Relaxed structures: amorphous C85B10Si5 at 3.046 g/cm³

A learned potential made each cell by melting and quenching, and DFT then relaxed it at 0 K.

A cell of the glass, at a fixed density (10 B, 85 C and 5 Si atoms), relaxed in r2SCAN+rVV10:
100
Lattice="8.8453 0 0 0 8.8453 0 0 0 8.8453" pbc="T T T"
C 7.8 0.28 0.104
C 4.484 5.548 0.108
B 7.459 2.792 0.267
C 2.404 4.279 0.311
C 4.697 3.108 0.388
C 1.069 1.865 0.505
C 3.737 6.773 0.591
C 5.195 7.057 0.587
C 4.051 1.722 0.662
C 8.375 1.616 0.767
C 3.89 4.299 0.814
C 8.464 7.769 0.837
B 1.695 5.648 0.924
C 6.061 2.769 1.047
C 1.508 3.261 1.02
C 0.281 4.167 1.03
C 5.533 1.21 1.053
C 1.239 8.322 1.191
Si 6.453 5.981 1.438
C 1.619 0.967 1.58
C 3.088 1.622 1.828
C 2.786 6.506 1.799
C 0.302 5.297 1.92
C 8.171 6.679 1.955
C 2.497 3.021 2.197
C 5.788 0.546 2.331
C 8.307 1.496 2.335
C 3.636 4.182 2.298
C 1.979 7.672 2.256
B 6.332 3.348 2.487
C 3.314 5.603 2.825
B 7.274 0.502 2.87
C 0.879 1.371 2.91
C 6.047 4.909 2.994
C 4.908 3.834 3.067
C 3.606 1.156 3.156
C 4.786 0.401 3.286
C 7.496 2.455 3.251
C 0.706 5.048 3.286
C 8.363 7.082 3.298
C 1.782 2.61 3.409
C 1.849 8.11 3.54
C 0.311 6.166 3.989
C 7.688 8.267 3.955
C 1.047 0.405 4.133
C 1.243 3.869 4.08
C 3.67 5.951 4.11
C 2.899 1.832 4.248
C 6.515 5.252 4.424
C 5.025 8.336 4.419
B 2.487 7.253 4.561
C 6.409 7.774 4.579
Si 6.259 2.319 4.677
Si 4.21 3.182 4.661
Si 8.505 3.18 4.712
C 3.984 7.302 4.811
C 8.714 8.757 5.022
C 6.573 6.428 5.107
C 3.736 4.915 5.174
C 0.963 6.502 5.206
C 6.968 4.108 5.25
B 1.991 0.986 5.423
B 2.111 4.259 5.391
C 5.87 8.667 5.691
C 0.498 7.657 5.92
C 6.635 1.089 5.966
C 1.461 5.505 6.002
C 8.148 0.869 6.206
C 4.298 5.497 6.335
C 4.278 6.981 6.268
C 8.814 2.264 6.352
C 1.851 8.42 6.424
C 1.449 2.069 6.637
C 7.171 4.279 6.631
C 6.823 6.695 6.594
C 2.343 3.298 6.659
C 5.62 7.641 6.794
C 3.199 7.773 7.003
C 8.237 7.424 7.087
B 3.655 2.599 7.228
B 7.984 3.222 7.421
C 6.727 5.42 7.372
C 1.59 5.529 7.375
C 8.44 0.035 7.521
Si 6.259 2.02 7.53
B 5.03 4.891 7.541
C 1.174 0.029 7.71
C 4.907 3.281 7.716
C 2.135 4.323 7.736
C 3.882 8.763 7.95
C 1.712 1.373 8.021
C 3.352 1.32 8.141
C 5.35 8.204 8.21
C 1.14 6.42 8.499
C 8.518 6.71 8.454
C 3.075 7.685 8.485
C 6.244 0.505 8.73
C 7.497 5.5 8.658
C 1.66 7.862 8.692
C 8.236 4.181 8.802

A cell of the glass, at a fixed density (10 B, 85 C and 5 Si atoms), relaxed in r2SCAN+rVV10:
100
Lattice="8.8453 0 0 0 8.8453 0 0 0 8.8453" pbc="T T T"
C 1.643 2.232 0.056
B 3.743 3.491 0.118
C 7.912 3.252 0.253
C 3.08 8.697 0.269
C 3.974 0.954 0.394
C 7.119 1.999 0.466
C 0.665 6.711 0.522
Si 7.007 5.743 0.582
C 8.574 7.707 0.597
C 5.133 5.895 0.651
B 1.425 0.828 0.775
C 2.366 3.194 0.899
C 5.972 8.095 0.925
C 1.001 5.495 1.239
C 4.989 3.371 1.261
C 7.316 7.444 1.334
C 7.753 4.224 1.35
C 4.851 7.215 1.413
C 3.429 7.842 1.405
B 4.572 4.765 1.484
C 4.304 1.116 1.837
C 7.019 1.591 1.809
B 5.942 0.499 1.996
Si 2.4 6.474 1.996
C 4.384 2.495 2.221
C 1.837 3.441 2.347
C 1.748 0.729 2.356
C 3.363 0.098 2.456
B 0.57 4.589 2.504
C 3.612 5.276 2.539
B 4.853 6.256 2.65
C 7.818 3.741 2.671
C 7.643 2.27 2.826
C 7.565 7.851 2.768
C 1.714 2.081 3.093
Si 0.515 8.379 3.091
C 2.883 4.224 3.302
C 6.344 8.744 3.427
C 1.649 6.987 3.545
C 3.837 3.082 3.593
B 7.349 6.651 3.617
C 5.931 6.01 3.663
C 3.785 8.577 3.82
Si 6.55 4.344 3.934
C 0.911 5.687 3.918
C 2.83 2.094 4.087
Si 7.412 1.157 4.249
C 5.13 3.241 4.346
C 5.243 8.231 4.354
C 2.747 7.626 4.49
C 1.418 2.263 4.617
C 1.963 4.766 4.588
C 8.429 6.154 4.606
C 3.375 0.91 4.668
C 8.837 0.098 4.771
C 5.224 6.73 4.83
C 5.349 2.355 5.326
C 7.664 4.978 5.272
C 3.672 6.724 5.328
C 2.387 0.054 5.409
C 1.1 0.925 5.39
C 1.187 3.602 5.368
C 8.641 7.602 5.4
C 2.959 5.391 5.61
C 4.344 1.336 5.685
C 5.155 0.041 5.754
C 6.692 1.943 5.852
C 8.585 4.035 5.934
C 5.882 6.458 6.182
C 6.356 0.594 6.425
C 6.849 5.578 6.376
C 4.189 7.84 6.456
C 3.101 4.525 6.649
C 7.673 2.871 6.651
C 1.964 3.511 6.74
C 0.259 7.563 6.677
C 0.921 1.218 6.836
C 3.069 8.706 6.775
C 3.529 1.378 7.025
C 0.065 4.965 7.158
C 0.657 6.336 7.186
C 2.147 2.076 7.306
C 8.585 1.965 7.413
C 5.112 7.068 7.373
C 0.821 8.7 7.515
C 6.778 0.159 7.641
C 7.395 5.136 7.667
C 1.036 4.102 7.832
C 3.862 4.718 7.85
C 6.992 3.651 7.886
B 2.258 8.081 7.946
C 4.314 1.884 8.245
C 4.586 5.864 8.163
C 1.686 6.558 8.212
C 7.791 1.011 8.342
C 5.95 8.071 8.273
C 0.367 2.907 8.446
B 5.728 2.751 8.72
C 0.096 0.126 8.821
B 1.789 5.046 8.822

A cell of the glass, at a fixed density (10 B, 85 C and 5 Si atoms), relaxed in r2SCAN+rVV10:
100
Lattice="8.8453 0 0 0 8.8453 0 0 0 8.8453" pbc="T T T"
B 1.866 2.073 0.091
C 1.588 3.632 0.08
C 8.058 2.66 0.203
C 2.212 4.971 0.281
C 1.073 6.02 0.533
C 7.165 5.598 0.597
C 8.633 4.997 0.704
B 7.816 0.387 0.791
C 8.43 7.838 0.829
C 3.3 8.58 0.946
C 4.517 2.855 1.143
C 6.002 3.27 1.171
C 7.128 7.079 1.16
C 4.535 5.256 1.307
C 4.554 7.882 1.344
C 6.071 4.778 1.402
C 1.726 1.581 1.594
C 2.327 4.196 1.587
C 6.749 0.859 1.839
C 8.276 2.713 1.792
C 1.372 6.733 1.834
C 5.26 0.34 1.876
C 3.794 3.989 1.918
C 4.357 1.595 2.022
C 0.509 7.763 1.975
C 2.96 0.887 2.125
C 8.746 4.291 2.076
C 6.832 2.379 2.169
C 0.554 1.727 2.287
C 4.534 6.528 2.255
C 1.325 4.188 2.524
C 6.724 7.394 2.713
C 6.385 5.016 2.853
C 6.213 8.793 2.933
C 7.909 5.041 3.121
C 2.08 6.592 3.053
C 5.775 6.344 3.189
C 0.52 8.275 3.331
C 4.74 2.235 3.374
C 4.08 3.662 3.415
B 3.483 6.419 3.367
C 6.256 2.533 3.547
C 0.562 0.989 3.634
C 3.024 0.784 3.709
B 5.696 3.981 3.827
Si 8.1 6.92 3.804
C 1.676 4.135 3.902
C 1.507 7.421 4.057
C 5.771 0.387 4.318
C 1.886 1.113 4.362
C 4.396 1.197 4.362
C 3.013 3.987 4.361
C 8.208 4.49 4.428
B 8.234 0.856 4.614
C 6.839 1.566 4.603
C 0.674 4.385 4.843
C 3.957 6.359 4.804
C 5.448 6.139 4.858
C 5.849 4.657 5.298
C 7.269 4.379 5.393
C 1.871 7.458 5.442
B 5.603 8.361 5.561
C 7.759 7.237 5.651
C 1.772 1.15 5.836
C 4.397 1.575 5.861
C 3.073 6.74 5.888
C 6.218 7.066 5.934
C 8.44 8.719 5.924
C 6.918 2.086 6.088
Si 2.814 4.524 6.165
C 0.921 4.676 6.287
C 1.162 8.504 6.273
C 5.497 2.458 6.513
C 7.59 3.489 6.513
C 4.877 0.343 6.559
B 3.042 1.645 6.594
C 5.371 3.991 6.635
B 0.933 2.025 6.828
B 7.751 0.965 6.959
C 0.22 3.509 7.01
Si 8.53 6.179 7.006
C 5.885 6.646 7.384
C 6.607 4.074 7.561
B 4.107 4.15 7.664
Si 3.813 6.758 7.655
C 1.327 8.435 7.842
C 6.89 5.548 7.907
C 5.18 0.557 7.972
C 5.496 2.086 7.987
C 0.8 1.086 8.088
C 3.177 1.815 8.146
C 2.759 8.189 8.381
C 3.684 0.498 8.495
C 8.221 1.261 8.487
C 4.249 2.763 8.502
C 0.445 7.231 8.461
C 0.141 3.767 8.595
C 6.578 2.996 8.67
C 3.691 5.313 8.769
Si 5.846 7.852 8.807

A cell of the glass, at a fixed density (10 B, 85 C and 5 Si atoms), relaxed in r2SCAN+rVV10:
100
Lattice="8.8453 0 0 0 8.8453 0 0 0 8.8453" pbc="T T T"
C 0.43 8.176 0.109
B 0.36 1.605 0.212
C 2.832 2.071 0.343
C 5.404 5.632 0.448
C 8.146 4.412 0.473
C 2.835 8.445 0.489
C 3.888 3.115 0.588
C 5.469 1.019 0.798
C 4.004 7.576 0.931
C 6.591 6.249 1.1
C 0.558 0.212 1.241
B 7.074 1.437 1.151
C 7.783 5.581 1.247
C 6.457 2.99 1.325
C 2.371 5.444 1.273
C 5.047 2.377 1.353
C 3.412 4.289 1.453
C 5.114 8.501 1.602
C 2.419 1.631 1.716
Si 0.367 3.349 1.676
C 4.558 5.268 1.691
C 2.091 0.179 1.751
B 6.418 7.583 1.768
C 3.534 6.413 1.947
C 0.051 5.966 2.046
C 8.17 0.523 2.133
C 1.203 5.012 2.086
C 6.417 3.851 2.589
C 7.611 8.012 2.691
C 5.225 4.597 2.822
C 2.636 2.303 2.949
C 8.79 7.053 2.877
C 4.622 0.149 3.006
B 3.141 3.795 2.977
Si 4.667 2.04 3.188
B 3.011 8.433 3.295
C 3.26 6.84 3.411
C 8.573 3.178 3.479
C 7.322 3.876 3.612
B 1.618 4.771 3.609
Si 8.843 1.361 3.683
C 1.833 1.626 4.032
C 4.337 4.331 4.032
C 0.747 6.9 4.018
C 6.856 8.17 3.973
C 5.539 8.631 4.114
C 2.025 6.177 4.214
C 0.732 3.815 4.468
C 2.441 0.372 4.609
Si 4.684 6.15 4.64
C 4.87 3.157 4.891
B 7.199 4.616 5.028
C 1.527 2.655 5.05
C 7.414 7.465 5.136
C 6.597 6.197 5.306
C 0.083 7.174 5.291
B 4.613 8.566 5.414
C 8.816 0.78 5.638
C 8.703 4.403 5.614
C 3.557 0.781 5.727
C 6.043 3.727 5.806
C 2.061 5.804 5.794
C 0.95 8.429 5.752
C 3.988 2.291 5.891
Si 6.971 0.574 5.952
C 0.632 2.032 6.127
C 2.627 2.878 6.065
C 0.524 5.849 6.074
C 4.256 7.217 6.091
C 6.342 2.493 6.633
B 2.517 4.335 6.571
C 2.891 6.869 6.605
C 8.804 3.275 6.758
C 6.319 6.246 6.82
C 5.565 4.863 6.943
C 2.716 0.602 7.038
C 1.864 1.844 6.989
C 1.983 8.101 6.968
C 4.934 2.299 7.272
C 3.885 4.715 7.309
C 5.284 7.293 7.289
C 0.016 5.824 7.455
C 5.833 8.752 7.492
C 7.453 2.746 7.642
C 7.692 6.654 7.61
C 1.18 3.807 7.697
C 3.346 6.033 7.864
C 7.216 0.163 8.003
C 4.911 0.968 8.177
C 4.508 3.569 8.163
C 8.034 7.892 8.189
C 1.581 2.428 8.333
C 0.376 4.84 8.33
C 3.395 0.752 8.414
C 7.797 1.47 8.418
C 5.733 4.432 8.374
C 1.701 7.72 8.487
C 4.533 6.721 8.578
C 6.955 3.69 8.796
B 2.057 6.119 8.755

A cell of the glass, at a fixed density (10 B, 85 C and 5 Si atoms), relaxed in r2SCAN+rVV10:
100
Lattice="8.8453 0 0 0 8.8453 0 0 0 8.8453" pbc="T T T"
C 3.154 8.565 0.035
C 5.219 4.38 0.116
C 3.28 1.221 0.215
C 2.197 2.336 0.18
C 0.554 5.197 0.166
B 7.569 7.098 0.249
C 2.003 7.683 0.259
B 2.725 6.108 0.515
C 0.497 0.733 0.639
C 6.297 0.775 0.692
C 0.806 2.201 0.712
C 5.202 5.651 0.814
C 5.367 3.179 0.922
B 5.525 8.351 0.993
C 7.777 3.86 1.11
C 6.677 6.246 1.194
C 1.315 8.66 1.193
C 3.454 1.725 1.641
C 0.172 3.084 1.831
C 6.543 3.352 1.789
C 7.622 5.177 1.824
C 0.277 5.478 1.753
C 4.202 2.853 1.892
C 2.975 5.621 2.139
C 4.473 5.807 2.182
C 6.182 7.376 2.15
Si 6.828 1.593 2.295
C 0.95 4.296 2.438
C 2.462 4.352 2.416
C 0.676 6.729 2.413
C 1.888 0.096 2.596
C 2.059 6.676 2.679
C 2.731 1.294 2.789
C 8.361 2.356 2.981
C 3.615 3.581 3.028
C 6.853 4.406 2.951
C 5.012 6.835 2.958
C 2.73 7.778 3.004
C 8.696 7.787 3.026
C 7.24 7.98 3.028
C 0.605 0.112 3.372
B 5.571 5.194 3.595
C 5.801 1.202 3.728
C 3.996 7.652 3.805
C 6.793 0.099 3.909
C 0.319 1.489 3.932
C 7.922 3.632 3.859
C 0.528 4.229 3.922
Si 4.13 0.654 4.015
Si 1.781 2.653 4.042
C 4.316 4.315 4.141
B 3.318 5.317 4.89
B 5.994 2.218 4.972
B 1.005 5.35 4.982
C 3.537 6.893 5.133
C 7.455 2.969 5.165
C 4.815 3.351 5.301
C 8.578 1.922 5.362
Si 7.609 0.393 5.467
Si 5.999 5.988 5.489
C 0.9 6.856 5.568
C 2.314 7.548 5.715
B 3.643 1.077 5.845
C 2.219 3.158 5.755
C 2.19 4.684 5.782
C 2.408 0.145 6.031
C 8.586 7.78 6
C 3.585 2.685 6.055
B 1.014 2.143 6.323
C 5.639 4.239 6.28
C 4.536 6.817 6.333
C 6.126 1.245 6.401
C 7.362 6.939 6.431
C 6.947 3.584 6.594
C 1.381 0.691 6.718
C 1.758 6.736 6.829
C 4.766 0.713 6.88
C 2.453 5.465 7.11
C 7.903 5.901 7.306
B 6.507 8.035 7.311
C 4.961 8.081 7.256
C 0.402 8.559 7.257
C 6.722 2.22 7.418
C 7.717 4.565 7.414
C 4.002 5.767 7.385
C 3.839 3.1 7.549
C 4.76 4.372 7.546
C 8.05 1.826 7.882
C 1.061 7.397 7.927
C 4.406 1.711 8.093
C 8.444 0.465 8.294
C 0.044 2.727 8.393
C 2.615 3.462 8.403
C 8.811 6.441 8.39
C 2.027 4.892 8.475
C 8.42 4.081 8.604
C 4.44 7.856 8.732
C 7.181 8.564 8.662
C 5.715 1.987 8.752
C 4.183 6.391 8.79

A cell of the glass, at a fixed density (10 B, 85 C and 5 Si atoms), relaxed in r2SCAN+rVV10:
100
Lattice="8.8453 0 0 0 8.8453 0 0 0 8.8453" pbc="T T T"
C 6.196 5.823 0.22
C 6.311 3.322 0.315
C 2.824 4.963 0.284
C 5.413 7.128 0.349
C 8.798 0.722 0.567
C 7.907 3.616 0.633
B 1.091 1.778 0.656
C 2.048 0.514 0.821
C 6.682 8.012 0.833
C 7.571 1.403 1.015
C 8.366 4.954 0.973
C 5.303 1.065 1.104
C 4.143 7.489 1.203
Si 3.42 2.74 1.27
C 0.785 7.185 1.307
C 5.228 2.648 1.387
C 7.085 5.603 1.532
C 0.891 8.613 1.521
C 6.573 0.503 1.594
C 3.204 5.176 1.634
C 4.288 0.122 1.806
C 3.018 0.98 1.811
C 7.989 2.667 1.798
B 7.358 7.059 1.856
C 0.646 2.521 2.088
C 0.515 4.986 2.138
C 3.758 6.374 2.142
C 0.797 6.321 2.419
C 2.856 4.021 2.522
C 1.243 3.81 2.734
C 0.99 0.167 2.949
C 7.128 3.268 3.047
B 6.97 4.803 2.977
C 2.327 1.114 3.137
C 4.722 0.053 3.24
B 6.541 0.134 3.205
C 0.896 1.571 3.19
Si 5.232 2.933 3.209
C 7.205 7.645 3.205
C 3.981 6.473 3.563
C 0.974 6.795 3.778
C 3.606 4.022 3.896
C 4.322 7.78 4.045
C 4.54 1.357 4.064
C 1.023 8.169 4.066
C 1.241 3.451 4.305
C 6.879 5.562 4.318
C 3.065 1.489 4.392
C 7.132 6.909 4.35
C 0.488 2.138 4.533
C 3.854 5.373 4.473
Si 7.531 2.411 4.576
C 6.769 0.776 4.689
C 2.703 3.045 4.764
C 1.085 5.962 4.869
C 0.787 4.551 5.222
C 4.322 8.143 5.442
C 1.186 8.751 5.399
B 5.203 0.81 5.474
B 2.92 0.301 5.661
C 7.241 7.454 5.677
C 7.276 0.054 5.847
C 0.729 1.31 5.836
C 6.962 5.194 5.765
C 1.574 6.541 6.037
C 8.264 4.408 6.059
B 3.974 5.613 6.093
C 2.49 3.207 6.298
C 7.232 3.19 6.299
C 6.09 4.117 6.35
C 4.451 7.046 6.435
C 1.249 7.783 6.426
C 1.572 4.411 6.545
C 7.131 6.412 6.564
B 8.314 0.933 6.833
C 2.36 5.664 6.844
C 1.766 1.968 6.904
C 4.763 4.412 6.916
C 2.783 0.843 7.179
Si 4.389 1.681 7.199
C 3.683 3.358 7.264
C 7.724 2.286 7.424
C 0.187 4.508 7.387
Si 6.071 8.726 7.439
C 4.812 7.51 7.725
C 1.076 8.009 7.868
C 7.402 6.424 8.024
C 8.644 8.795 8.134
C 8.751 3.236 8.165
C 1.339 2.637 8.277
C 2.487 6.107 8.309
C 2.364 8.753 8.324
B 5.671 4.536 8.394
C 8.744 5.669 8.419
C 7.446 7.908 8.381
C 5.552 1.203 8.469
C 6.755 2.047 8.553
C 2.749 3.531 8.595
B 3.348 7.475 8.621
C 1.003 6.708 8.718
